Relaxed structures from a DFT study of the reaction PH3(g) → PH2* + H* (dissociative adsorption; PH2 goes to the Si rest atom and H to the Si adatom) at an adatom and the nearest rest atom (bare Si and bare Si) on clean Si(111)-2×2 with adatoms

They can include metastable forms and reference structures, such as a clean host or a free molecule. Learned potentials proposed many of the starting structures, and made any amorphous part.

A slab (H15PSi99), relaxed in r2SCAN+rVV10 with the first 36 atoms held:
115
Lattice="13.3149 0 0 6.6575 11.5311 0 0 0 30" pbc="T T F"
H 0 0 6
H 6.657 0 6
H 3.329 1.922 6
H 9.986 1.922 6
H 6.658 3.844 6
H 13.315 3.844 6
H 3.329 5.766 6
H 9.986 5.766 6
H 6.657 7.687 6
H 13.315 7.687 6
H 9.986 9.609 6
H 16.644 9.609 6
Si 0 0 7.49
Si 6.657 0 7.49
Si 3.329 1.922 7.49
Si 9.986 1.922 7.49
Si 6.658 3.844 7.49
Si 13.315 3.844 7.49
Si 3.329 5.766 7.49
Si 9.986 5.766 7.49
Si 6.657 7.687 7.49
Si 13.315 7.687 7.49
Si 9.986 9.609 7.49
Si 16.644 9.609 7.49
Si 2.219 0 8.275
Si 8.877 0 8.275
Si 5.548 1.922 8.275
Si 12.205 1.922 8.275
Si 2.219 3.844 8.275
Si 8.877 3.844 8.275
Si 5.548 5.766 8.275
Si 12.205 5.766 8.275
Si 8.877 7.687 8.275
Si 15.534 7.687 8.275
Si 5.548 9.609 8.275
Si 12.205 9.609 8.275
Si 2.211 0.006 10.637
Si 5.548 1.923 10.586
Si 12.206 1.921 10.638
Si 15.526 3.841 10.637
Si 8.878 3.851 10.636
Si 5.553 5.77 10.637
Si 12.206 5.764 10.589
Si 8.875 7.685 10.638
Si 15.533 7.688 10.638
Si 5.547 9.609 10.589
Si 12.214 9.605 10.637
Si 15.536 11.523 10.637
Si 4.449 0.018 11.384
Si 7.744 1.921 11.384
Si 4.449 3.823 11.385
Si 11.11 3.867 11.402
Si 7.769 5.768 11.449
Si 14.396 5.766 11.404
Si 4.452 7.711 11.403
Si 11.109 7.666 11.4
Si 7.742 9.609 11.4
Si 17.768 11.507 11.404
Si 14.419 1.923 11.452
Si 14.429 9.605 11.452
Si 4.47 0.055 13.737
Si 7.719 1.925 13.731
Si 4.465 3.803 13.731
Si 14.396 1.924 13.827
Si 11.134 3.902 13.753
Si 7.78 5.788 13.822
Si 14.353 5.76 13.756
Si 11.139 7.616 13.758
Si 17.784 7.75 13.754
Si 7.684 9.611 13.758
Si 14.441 9.585 13.826
Si 17.784 11.466 13.756
Si 9.997 1.921 14.215
Si 16.638 5.774 14.216
Si 9.982 9.601 14.176
Si 3.307 1.927 14.591
Si 6.668 3.862 14.59
Si 13.331 11.515 14.589
Si 13.313 0.005 14.671
Si 13.315 3.84 14.678
Si 9.982 5.761 14.665
Si 6.656 7.682 14.665
Si 13.321 7.689 14.67
Si 16.641 9.607 14.679
Si 9.995 1.916 16.487
Si 16.632 5.772 16.488
Si 9.97 9.588 16.46
Si 3.268 1.945 16.987
Si 6.691 3.905 16.979
Si 13.364 11.489 16.984
Si 13.233 3.944 17.079
Si 10.13 5.752 17.07
Si 13.274 7.539 17.077
Si 6.573 7.803 17.07
Si 16.772 9.589 17.08
Si 19.862 11.422 17.078
Si 5.552 1.927 17.486
Si 9.005 0.112 17.646
Si 12.054 1.926 17.64
Si 8.989 3.716 17.638
Si 15.568 4.011 17.647
Si 5.379 5.798 17.64
Si 15.612 7.56 17.639
Si 8.919 7.761 17.572
Si 12.077 9.558 17.591
Si 8.896 11.397 17.592
Si 12.205 5.756 18.176
Si 18.855 9.603 18.177
Si 9.973 9.586 18.884
Si 9.992 1.922 19.077
Si 16.639 5.772 19.078
P 5.612 2.012 19.766
H 6.91 2.038 20.315
H 4.995 3.146 20.331
H 5 0.945 20.451

A slab (H15PSi99), relaxed in r2SCAN+rVV10 with the first 36 atoms held:
115
Lattice="13.3149 0 0 6.6575 11.5311 0 0 0 30" pbc="T T F"
H 0 0 6
H 6.657 0 6
H 3.329 1.922 6
H 9.986 1.922 6
H 6.658 3.844 6
H 13.315 3.844 6
H 3.329 5.766 6
H 9.986 5.766 6
H 6.657 7.687 6
H 13.315 7.687 6
H 9.986 9.609 6
H 16.644 9.609 6
Si 0 0 7.49
Si 6.657 0 7.49
Si 3.329 1.922 7.49
Si 9.986 1.922 7.49
Si 6.658 3.844 7.49
Si 13.315 3.844 7.49
Si 3.329 5.766 7.49
Si 9.986 5.766 7.49
Si 6.657 7.687 7.49
Si 13.315 7.687 7.49
Si 9.986 9.609 7.49
Si 16.644 9.609 7.49
Si 2.219 0 8.275
Si 8.877 0 8.275
Si 5.548 1.922 8.275
Si 12.205 1.922 8.275
Si 2.219 3.844 8.275
Si 8.877 3.844 8.275
Si 5.548 5.766 8.275
Si 12.205 5.766 8.275
Si 8.877 7.687 8.275
Si 15.534 7.687 8.275
Si 5.548 9.609 8.275
Si 12.205 9.609 8.275
Si 2.212 0.004 10.635
Si 5.548 1.922 10.586
Si 12.207 1.922 10.637
Si 15.527 3.84 10.637
Si 8.877 3.852 10.635
Si 5.555 5.77 10.636
Si 12.205 5.766 10.592
Si 8.876 7.686 10.637
Si 15.534 7.688 10.636
Si 5.548 9.609 10.592
Si 12.213 9.604 10.636
Si 15.535 11.522 10.636
Si 4.449 0.019 11.381
Si 7.746 1.922 11.381
Si 4.449 3.825 11.384
Si 11.109 3.865 11.402
Si 14.399 5.766 11.402
Si 4.451 7.71 11.402
Si 11.108 7.665 11.403
Si 7.742 9.609 11.402
Si 14.428 9.604 11.449
Si 17.767 11.51 11.403
Si 14.421 1.921 11.451
Si 7.77 5.768 11.451
Si 4.467 0.042 13.729
Si 7.716 1.918 13.729
Si 4.467 3.795 13.733
Si 14.4 1.918 13.824
Si 11.134 3.904 13.756
Si 7.782 5.785 13.825
Si 14.353 5.762 13.756
Si 11.135 7.621 13.758
Si 4.477 7.748 13.755
Si 7.696 9.607 13.755
Si 14.44 9.582 13.822
Si 17.792 11.464 13.757
Si 9.998 1.918 14.203
Si 16.641 5.77 14.204
Si 9.984 9.597 14.203
Si 3.311 1.918 14.587
Si 6.67 3.857 14.588
Si 13.327 11.51 14.579
Si 0.004 0 14.669
Si 13.319 3.837 14.665
Si 9.984 5.762 14.669
Si 6.662 7.681 14.665
Si 13.32 7.688 14.669
Si 16.641 9.606 14.668
Si 10.004 1.911 16.485
Si 3.329 5.766 16.486
Si 9.987 9.588 16.485
Si 3.272 1.916 16.977
Si 6.692 3.89 16.978
Si 13.351 11.468 16.968
Si 13.239 3.947 17.067
Si 10.133 5.772 17.072
Si 13.263 7.551 17.072
Si 6.605 7.805 17.066
Si 16.789 9.587 17.072
Si 19.893 11.407 17.072
Si 5.554 1.912 17.479
Si 8.993 0.093 17.622
Si 12.089 1.911 17.605
Si 8.992 3.735 17.618
Si 15.575 3.983 17.623
Si 5.407 5.8 17.622
Si 15.601 7.574 17.602
Si 8.944 7.784 17.604
Si 12.067 9.555 17.622
Si 8.913 11.377 17.618
Si 12.213 5.754 18.168
Si 5.554 9.597 18.17
Si 10.005 1.917 19.004
Si 16.639 5.774 19.011
Si 9.981 9.59 19.003
P 5.56 1.901 19.762
H 4.904 0.806 20.359
H 6.836 1.876 20.357
H 4.944 3.012 20.37

A slab (H15PSi99, net moment 2 μB), relaxed in r2SCAN+rVV10 with the first 36 atoms held:
115
Lattice="13.3149 0 0 6.6575 11.5311 0 0 0 30" pbc="T T F"
H 0 0 6
H 6.657 0 6
H 3.329 1.922 6
H 9.986 1.922 6
H 6.658 3.844 6
H 13.315 3.844 6
H 3.329 5.766 6
H 9.986 5.766 6
H 6.657 7.687 6
H 13.315 7.687 6
H 9.986 9.609 6
H 16.644 9.609 6
Si 0 0 7.49
Si 6.657 0 7.49
Si 3.329 1.922 7.49
Si 9.986 1.922 7.49
Si 6.658 3.844 7.49
Si 13.315 3.844 7.49
Si 3.329 5.766 7.49
Si 9.986 5.766 7.49
Si 6.657 7.687 7.49
Si 13.315 7.687 7.49
Si 9.986 9.609 7.49
Si 16.644 9.609 7.49
Si 2.219 0 8.275
Si 8.877 0 8.275
Si 5.548 1.922 8.275
Si 12.205 1.922 8.275
Si 2.219 3.844 8.275
Si 8.877 3.844 8.275
Si 5.548 5.766 8.275
Si 12.205 5.766 8.275
Si 8.877 7.687 8.275
Si 15.534 7.687 8.275
Si 5.548 9.609 8.275
Si 12.205 9.609 8.275
Si 2.212 0.004 10.636
Si 5.548 1.922 10.586
Si 12.207 1.922 10.637
Si 15.527 3.84 10.636
Si 8.877 3.852 10.636
Si 5.555 5.77 10.636
Si 12.205 5.766 10.59
Si 8.876 7.686 10.637
Si 15.533 7.689 10.638
Si 5.548 9.609 10.59
Si 12.212 9.605 10.637
Si 15.534 11.523 10.637
Si 4.449 0.019 11.383
Si 7.745 1.922 11.383
Si 4.449 3.825 11.383
Si 11.109 3.866 11.402
Si 14.398 5.766 11.402
Si 4.451 7.71 11.401
Si 11.109 7.664 11.402
Si 7.741 9.609 11.401
Si 17.767 11.508 11.402
Si 14.42 1.922 11.45
Si 7.769 5.77 11.45
Si 14.427 9.605 11.451
Si 4.464 0.047 13.732
Si 7.714 1.923 13.732
Si 4.464 3.799 13.731
Si 14.396 1.923 13.824
Si 11.132 3.909 13.756
Si 7.781 5.79 13.824
Si 14.35 5.765 13.756
Si 11.133 7.625 13.755
Si 4.476 7.752 13.755
Si 7.692 9.611 13.755
Si 14.438 9.586 13.825
Si 17.789 11.468 13.755
Si 9.995 1.923 14.203
Si 16.638 5.775 14.202
Si 9.98 9.602 14.202
Si 3.307 1.923 14.587
Si 6.667 3.863 14.587
Si 13.325 11.513 14.587
Si 13.316 0.004 14.669
Si 13.316 3.841 14.669
Si 9.982 5.767 14.669
Si 6.659 7.685 14.668
Si 13.316 7.691 14.669
Si 16.64 9.61 14.669
Si 10 1.923 16.481
Si 16.636 5.779 16.48
Si 9.978 9.598 16.48
Si 3.265 1.924 16.979
Si 6.688 3.9 16.979
Si 13.347 11.477 16.98
Si 13.231 3.959 17.073
Si 10.126 5.782 17.073
Si 13.257 7.559 17.073
Si 6.6 7.816 17.072
Si 16.783 9.596 17.072
Si 19.888 11.419 17.072
Si 5.548 1.923 17.481
Si 8.99 0.107 17.624
Si 12.08 1.923 17.612
Si 8.99 3.738 17.622
Si 15.568 3.997 17.623
Si 5.398 5.812 17.623
Si 15.596 7.58 17.61
Si 8.938 7.796 17.611
Si 12.056 9.564 17.622
Si 8.911 11.38 17.621
Si 12.205 5.766 18.174
Si 5.548 9.61 18.171
Si 10.001 1.923 19.007
Si 16.635 5.781 19.006
Si 9.977 9.597 19.005
P 5.549 1.92 19.763
H 4.905 0.822 20.365
H 6.824 1.911 20.361
H 4.921 3.028 20.365

A slab (H15PSi99), relaxed in r2SCAN+rVV10 with the first 36 atoms held:
115
Lattice="13.3149 0 0 6.6575 11.5311 0 0 0 30" pbc="T T F"
H 0 0 6
H 6.657 0 6
H 3.329 1.922 6
H 9.986 1.922 6
H 6.658 3.844 6
H 13.315 3.844 6
H 3.329 5.766 6
H 9.986 5.766 6
H 6.657 7.687 6
H 13.315 7.687 6
H 9.986 9.609 6
H 16.644 9.609 6
Si 0 0 7.49
Si 6.657 0 7.49
Si 3.329 1.922 7.49
Si 9.986 1.922 7.49
Si 6.658 3.844 7.49
Si 13.315 3.844 7.49
Si 3.329 5.766 7.49
Si 9.986 5.766 7.49
Si 6.657 7.687 7.49
Si 13.315 7.687 7.49
Si 9.986 9.609 7.49
Si 16.644 9.609 7.49
Si 2.219 0 8.275
Si 8.877 0 8.275
Si 5.548 1.922 8.275
Si 12.205 1.922 8.275
Si 2.219 3.844 8.275
Si 8.877 3.844 8.275
Si 5.548 5.766 8.275
Si 12.205 5.766 8.275
Si 8.877 7.687 8.275
Si 15.534 7.687 8.275
Si 5.548 9.609 8.275
Si 12.205 9.609 8.275
Si 2.212 0.004 10.635
Si 5.548 1.922 10.586
Si 12.207 1.922 10.638
Si 15.527 3.84 10.636
Si 8.877 3.852 10.635
Si 5.555 5.77 10.636
Si 12.205 5.766 10.592
Si 8.876 7.686 10.638
Si 15.534 7.688 10.636
Si 5.548 9.609 10.592
Si 12.213 9.604 10.636
Si 15.535 11.522 10.636
Si 4.449 0.019 11.381
Si 7.746 1.922 11.381
Si 4.449 3.825 11.384
Si 11.109 3.865 11.402
Si 14.399 5.766 11.403
Si 4.451 7.71 11.403
Si 11.108 7.665 11.403
Si 7.742 9.609 11.402
Si 14.428 9.604 11.448
Si 17.766 11.51 11.403
Si 14.421 1.921 11.45
Si 7.77 5.768 11.45
Si 4.467 0.042 13.728
Si 7.716 1.919 13.728
Si 4.466 3.795 13.732
Si 14.4 1.919 13.824
Si 11.134 3.904 13.756
Si 7.782 5.785 13.824
Si 14.353 5.762 13.756
Si 11.135 7.62 13.758
Si 4.477 7.748 13.756
Si 7.695 9.607 13.756
Si 14.44 9.582 13.821
Si 17.791 11.464 13.758
Si 9.998 1.918 14.203
Si 16.641 5.77 14.205
Si 9.984 9.597 14.202
Si 3.312 1.918 14.587
Si 6.669 3.857 14.587
Si 13.327 11.51 14.579
Si 0.004 0.001 14.669
Si 13.319 3.837 14.666
Si 9.983 5.762 14.668
Si 6.662 7.681 14.665
Si 13.32 7.688 14.669
Si 16.641 9.605 14.669
Si 10.004 1.91 16.484
Si 3.329 5.765 16.486
Si 9.987 9.588 16.483
Si 3.272 1.917 16.977
Si 6.691 3.891 16.977
Si 13.352 11.469 16.968
Si 13.241 3.947 17.067
Si 10.133 5.771 17.071
Si 13.264 7.55 17.072
Si 6.604 7.803 17.067
Si 16.787 9.585 17.073
Si 19.893 11.407 17.072
Si 5.554 1.912 17.479
Si 8.993 0.092 17.623
Si 12.089 1.912 17.604
Si 8.991 3.734 17.618
Si 15.576 3.983 17.625
Si 5.406 5.799 17.625
Si 15.601 7.572 17.604
Si 8.943 7.782 17.602
Si 12.068 9.555 17.621
Si 8.914 11.377 17.617
Si 12.213 5.754 18.168
Si 5.554 9.597 18.168
Si 10.005 1.917 19.003
Si 16.639 5.773 19.017
Si 9.981 9.59 18.998
P 5.555 1.906 19.762
H 4.963 0.776 20.362
H 6.83 1.956 20.361
H 4.875 2.981 20.366

A slab (H15PSi99, net moment 2 μB), relaxed in r2SCAN+rVV10 with the first 36 atoms held:
115
Lattice="13.3149 0 0 6.6575 11.5311 0 0 0 30" pbc="T T F"
H 0 0 6
H 6.657 0 6
H 3.329 1.922 6
H 9.986 1.922 6
H 6.658 3.844 6
H 13.315 3.844 6
H 3.329 5.766 6
H 9.986 5.766 6
H 6.657 7.687 6
H 13.315 7.687 6
H 9.986 9.609 6
H 16.644 9.609 6
Si 0 0 7.49
Si 6.657 0 7.49
Si 3.329 1.922 7.49
Si 9.986 1.922 7.49
Si 6.658 3.844 7.49
Si 13.315 3.844 7.49
Si 3.329 5.766 7.49
Si 9.986 5.766 7.49
Si 6.657 7.687 7.49
Si 13.315 7.687 7.49
Si 9.986 9.609 7.49
Si 16.644 9.609 7.49
Si 2.219 0 8.275
Si 8.877 0 8.275
Si 5.548 1.922 8.275
Si 12.205 1.922 8.275
Si 2.219 3.844 8.275
Si 8.877 3.844 8.275
Si 5.548 5.766 8.275
Si 12.205 5.766 8.275
Si 8.877 7.687 8.275
Si 15.534 7.687 8.275
Si 5.548 9.609 8.275
Si 12.205 9.609 8.275
Si 2.212 0.004 10.636
Si 5.548 1.922 10.586
Si 12.207 1.922 10.637
Si 15.527 3.84 10.636
Si 8.877 3.852 10.636
Si 5.555 5.77 10.636
Si 12.205 5.765 10.59
Si 8.876 7.686 10.637
Si 15.533 7.689 10.637
Si 5.548 9.609 10.59
Si 12.212 9.605 10.637
Si 15.535 11.523 10.637
Si 4.449 0.019 11.384
Si 7.745 1.922 11.383
Si 4.449 3.824 11.383
Si 11.109 3.866 11.402
Si 14.398 5.766 11.402
Si 4.451 7.71 11.401
Si 11.109 7.664 11.402
Si 7.741 9.609 11.401
Si 17.767 11.508 11.402
Si 14.42 1.922 11.45
Si 7.769 5.77 11.45
Si 14.427 9.605 11.451
Si 4.464 0.047 13.733
Si 7.714 1.923 13.732
Si 4.464 3.799 13.731
Si 14.396 1.923 13.824
Si 11.132 3.909 13.756
Si 7.78 5.79 13.824
Si 14.35 5.765 13.755
Si 11.133 7.624 13.756
Si 4.476 7.752 13.755
Si 7.691 9.611 13.755
Si 14.438 9.586 13.825
Si 17.789 11.468 13.755
Si 9.995 1.923 14.203
Si 16.638 5.775 14.203
Si 9.98 9.602 14.201
Si 3.307 1.923 14.587
Si 6.667 3.863 14.587
Si 13.325 11.513 14.587
Si 13.316 0.004 14.668
Si 13.316 3.841 14.669
Si 9.982 5.766 14.669
Si 6.659 7.685 14.668
Si 13.316 7.69 14.669
Si 16.64 9.609 14.669
Si 10 1.923 16.481
Si 16.636 5.778 16.48
Si 9.978 9.597 16.479
Si 3.265 1.924 16.979
Si 6.687 3.901 16.979
Si 13.347 11.478 16.98
Si 13.232 3.958 17.073
Si 10.127 5.781 17.073
Si 13.258 7.558 17.073
Si 6.599 7.815 17.072
Si 16.782 9.595 17.073
Si 19.888 11.419 17.073
Si 5.548 1.923 17.481
Si 8.991 0.106 17.624
Si 12.08 1.923 17.613
Si 8.989 3.738 17.622
Si 15.569 3.997 17.625
Si 5.397 5.812 17.624
Si 15.598 7.578 17.612
Si 8.937 7.795 17.609
Si 12.058 9.564 17.621
Si 8.91 11.381 17.62
Si 12.205 5.765 18.175
Si 5.548 9.609 18.171
Si 10.001 1.923 19.007
Si 16.636 5.78 19.011
Si 9.977 9.596 18.998
P 5.547 1.925 19.763
H 4.945 0.804 20.366
H 6.821 1.964 20.362
H 4.878 3.01 20.363

A slab (H15PSi99), relaxed in r2SCAN+rVV10 with the first 36 atoms held:
115
Lattice="13.3149 0 0 6.6575 11.5311 0 0 0 30" pbc="T T F"
H 0 0 6
H 6.657 0 6
H 3.329 1.922 6
H 9.986 1.922 6
H 6.658 3.844 6
H 13.315 3.844 6
H 3.329 5.766 6
H 9.986 5.766 6
H 6.657 7.687 6
H 13.315 7.687 6
H 9.986 9.609 6
H 16.644 9.609 6
Si 0 0 7.49
Si 6.657 0 7.49
Si 3.329 1.922 7.49
Si 9.986 1.922 7.49
Si 6.658 3.844 7.49
Si 13.315 3.844 7.49
Si 3.329 5.766 7.49
Si 9.986 5.766 7.49
Si 6.657 7.687 7.49
Si 13.315 7.687 7.49
Si 9.986 9.609 7.49
Si 16.644 9.609 7.49
Si 2.219 0 8.275
Si 8.877 0 8.275
Si 5.548 1.922 8.275
Si 12.205 1.922 8.275
Si 2.219 3.844 8.275
Si 8.877 3.844 8.275
Si 5.548 5.766 8.275
Si 12.205 5.766 8.275
Si 8.877 7.687 8.275
Si 15.534 7.687 8.275
Si 5.548 9.609 8.275
Si 12.205 9.609 8.275
Si 2.216 0.007 10.637
Si 5.548 1.921 10.588
Si 12.213 1.921 10.637
Si 2.215 3.837 10.637
Si 8.873 3.85 10.637
Si 5.555 5.766 10.637
Si 12.206 5.765 10.588
Si 8.873 7.682 10.637
Si 15.53 7.694 10.637
Si 5.548 9.61 10.588
Si 12.213 9.61 10.637
Si 15.531 11.524 10.637
Si 4.45 0.02 11.396
Si 7.743 1.921 11.393
Si 4.449 3.822 11.393
Si 11.109 3.864 11.394
Si 14.401 5.765 11.396
Si 4.449 7.708 11.393
Si 11.109 7.667 11.393
Si 7.743 9.61 11.393
Si 17.765 11.511 11.395
Si 1.11 1.922 11.463
Si 7.767 5.766 11.459
Si 14.425 9.609 11.463
Si 4.475 0.064 13.75
Si 7.69 1.92 13.744
Si 4.476 3.776 13.744
Si 11.135 3.91 13.746
Si 14.351 5.766 13.75
Si 11.136 7.621 13.744
Si 17.791 7.755 13.745
Si 7.69 9.611 13.744
Si 17.791 11.466 13.748
Si 1.109 1.922 13.84
Si 7.767 5.766 13.834
Si 14.424 9.61 13.84
Si 9.985 1.923 14.175
Si 3.333 5.765 14.176
Si 9.984 9.605 14.177
Si 6.66 3.848 14.649
Si 0.002 0.006 14.659
Si 3.322 1.921 14.659
Si 13.318 3.839 14.66
Si 9.981 5.766 14.651
Si 6.66 7.684 14.651
Si 13.319 7.692 14.66
Si 16.638 9.61 14.659
Si 13.317 11.526 14.659
Si 9.982 1.932 16.449
Si 16.643 5.771 16.45
Si 9.983 9.613 16.451
Si 6.582 3.721 17.046
Si 10.131 5.77 17.049
Si 6.584 7.816 17.049
Si 6.583 0.13 17.064
Si 3.476 1.926 17.063
Si 13.24 3.974 17.064
Si 13.239 7.563 17.064
Si 16.791 9.613 17.062
Si 19.896 11.405 17.062
Si 8.932 0.1 17.572
Si 12.092 1.925 17.573
Si 8.923 3.764 17.576
Si 15.59 3.943 17.573
Si 5.451 5.768 17.579
Si 15.589 7.595 17.573
Si 8.924 7.775 17.581
Si 12.093 9.612 17.573
Si 8.93 11.439 17.573
Si 5.551 1.931 18.178
Si 12.197 5.768 18.18
Si 5.55 9.605 18.18
Si 9.981 1.93 18.849
Si 3.338 5.768 18.85
Si 9.98 9.605 18.851
P 7.751 5.71 20.24
H 7.141 4.601 20.879
H 8.954 5.633 20.987
H 7.149 6.68 21.081
